Relaxed point defects in Ir4Ga9Cu2 (R3)

Each is one defect in a periodic cell, named by the atoms that it adds and removes. Nearby atoms may have rearranged, and its site needn't be the most stable one. Unless it was free, the lattice is the bulk crystal's, which may come from another functional.

One interstitial He atom (Cu2Ga9HeIr4), relaxed in r2SCAN with the lattice free:
16
Lattice="-7.3482 -0.0172 0.0216 11.0372 6.4147 -0.043 -14.7012 -8.5444 -5.0123" pbc="T T T"
Ga -8.796 -2.132 -5.018
Ga -16.032 -6.476 -4.927
Ir -3.809 -2.115 -4.168
Cu -11.168 -6.409 -4.059
Cu -7.489 -4.26 -4.101
Ga -9.878 -4.159 -3.005
Ga -6.23 -2.097 -3.019
Ga -2.652 -0.105 -3.025
He -1.372 2.059 -2.545
Ga -0.102 -0.002 -1.679
Ga 3.522 2.142 -1.685
Ga -3.845 -2.121 -1.639
Ir -2.754 0.011 -0.508
Ir 1.161 2.282 -0.516
Ir 4.819 4.135 -0.533
Ga 2.352 4.363 -0.082
